Relaxed structures from a DFT study of the reaction Ta(CH3O)5* → Ta(CH3O)4* + CH3O* on Al-terminated Al3Ta(110) precovered with 17.2 Al per nm²

They can include metastable forms and reference structures, such as a clean host or a free molecule. Learned potentials proposed many of the starting structures, and made any amorphous part.

A slab (Al120Ta24), relaxed in rev-vdW-DF2 with the first 64 atoms held:
144
Lattice="13.8361 0 0 -3.2695 13.4442 0 0 0 30" pbc="T T F"
Al 2.39 0.84 6
Al 9.308 0.84 6
Al 0.252 2.521 6
Al 7.17 2.521 6
Al 5.032 4.201 6
Al 11.95 4.201 6
Al 2.893 5.882 6
Al 9.811 5.882 6
Al 0.755 7.562 6
Al 7.673 7.562 6
Al -1.383 9.243 6
Al 5.535 9.243 6
Al 3.397 10.923 6
Al 10.315 10.923 6
Al 1.259 12.604 6
Al 8.177 12.604 6
Al 0 0 7.36
Ta 6.918 0 7.36
Al 4.78 1.681 7.36
Ta 11.698 1.681 7.36
Ta 2.642 3.361 7.36
Al 9.56 3.361 7.36
Al 0.503 5.042 7.36
Ta 7.421 5.042 7.36
Ta -1.635 6.722 7.36
Al 5.283 6.722 7.36
Ta 3.145 8.403 7.36
Al 10.063 8.403 7.36
Al 1.007 10.083 7.36
Ta 7.925 10.083 7.36
Ta -1.131 11.764 7.36
Al 5.787 11.764 7.36
Al 2.39 0.84 8.72
Al 9.308 0.84 8.72
Al 0.252 2.521 8.72
Al 7.17 2.521 8.72
Al 5.032 4.201 8.72
Al 11.95 4.201 8.72
Al 2.893 5.882 8.72
Al 9.811 5.882 8.72
Al 0.755 7.562 8.72
Al 7.673 7.562 8.72
Al -1.383 9.243 8.72
Al 5.535 9.243 8.72
Al 3.397 10.923 8.72
Al 10.315 10.923 8.72
Al 1.259 12.604 8.72
Al 8.177 12.604 8.72
Ta 0 0 10.079
Al 6.918 0 10.079
Ta 4.78 1.681 10.079
Al 11.698 1.681 10.079
Al 2.642 3.361 10.079
Ta 9.56 3.361 10.079
Ta 0.503 5.042 10.079
Al 7.421 5.042 10.079
Al -1.635 6.722 10.079
Ta 5.283 6.722 10.079
Al 3.145 8.403 10.079
Ta 10.063 8.403 10.079
Ta 1.007 10.083 10.079
Al 7.925 10.083 10.079
Al -1.131 11.764 10.079
Ta 5.787 11.764 10.079
Al 2.39 0.84 11.441
Al 9.308 0.841 11.441
Al 0.252 2.521 11.441
Al 7.17 2.521 11.441
Al 5.031 4.202 11.441
Al 11.95 4.201 11.441
Al 2.893 5.882 11.441
Al 9.811 5.882 11.441
Al 0.755 7.563 11.441
Al 7.673 7.562 11.441
Al -1.383 9.243 11.441
Al 5.535 9.243 11.441
Al 3.397 10.924 11.441
Al 10.315 10.924 11.441
Al 1.258 12.604 11.441
Al 8.177 12.604 11.441
Ta 6.918 0 12.74
Ta 11.698 1.681 12.741
Ta 2.642 3.361 12.74
Ta 7.421 5.042 12.74
Ta -1.635 6.723 12.74
Ta 3.145 8.403 12.74
Ta 7.925 10.084 12.74
Ta -1.131 11.764 12.741
Al 0.001 0.001 12.939
Al 4.78 1.682 12.94
Al 9.56 3.362 12.94
Al 0.504 5.042 12.94
Al 5.283 6.722 12.94
Al 10.064 8.404 12.939
Al 1.007 10.084 12.941
Al 5.787 11.764 12.939
Al 2.391 0.842 14.165
Al 9.308 0.841 14.165
Al 0.252 2.522 14.165
Al 7.17 2.521 14.165
Al 5.032 4.202 14.165
Al 11.951 4.203 14.166
Al 2.894 5.883 14.165
Al 9.812 5.883 14.165
Al 0.755 7.563 14.165
Al 7.674 7.563 14.165
Al -1.383 9.244 14.165
Al 5.535 9.244 14.165
Al 3.397 10.924 14.165
Al 10.315 10.925 14.165
Al 1.259 12.605 14.166
Al 8.177 12.605 14.165
Al 6.918 0.003 15.575
Al 11.699 1.684 15.574
Al 2.643 3.364 15.574
Al 7.421 5.043 15.574
Al -1.633 6.724 15.575
Al 3.145 8.404 15.574
Al 7.926 10.086 15.574
Al -1.129 11.766 15.574
Al 0.003 0.005 15.905
Al 4.781 1.685 15.905
Al 9.561 3.365 15.912
Al 0.506 5.045 15.906
Al 5.285 6.726 15.911
Al 10.066 8.407 15.904
Al 1.009 10.086 15.912
Al 5.789 11.768 15.903
Al 2.392 0.845 17.002
Al 9.308 0.843 17.001
Al 0.254 2.525 17.002
Al 7.17 2.523 17.002
Al 5.032 4.205 17.003
Al 11.953 4.205 17.002
Al 2.895 5.885 17.002
Al 9.814 5.887 17.001
Al 0.755 7.564 17.002
Al 7.677 7.566 17
Al -1.382 9.245 17.001
Al 5.536 9.248 17
Al 3.399 10.928 17.001
Al 10.316 10.928 17.001
Al 1.26 12.609 17.002
Al 8.179 12.607 17.001
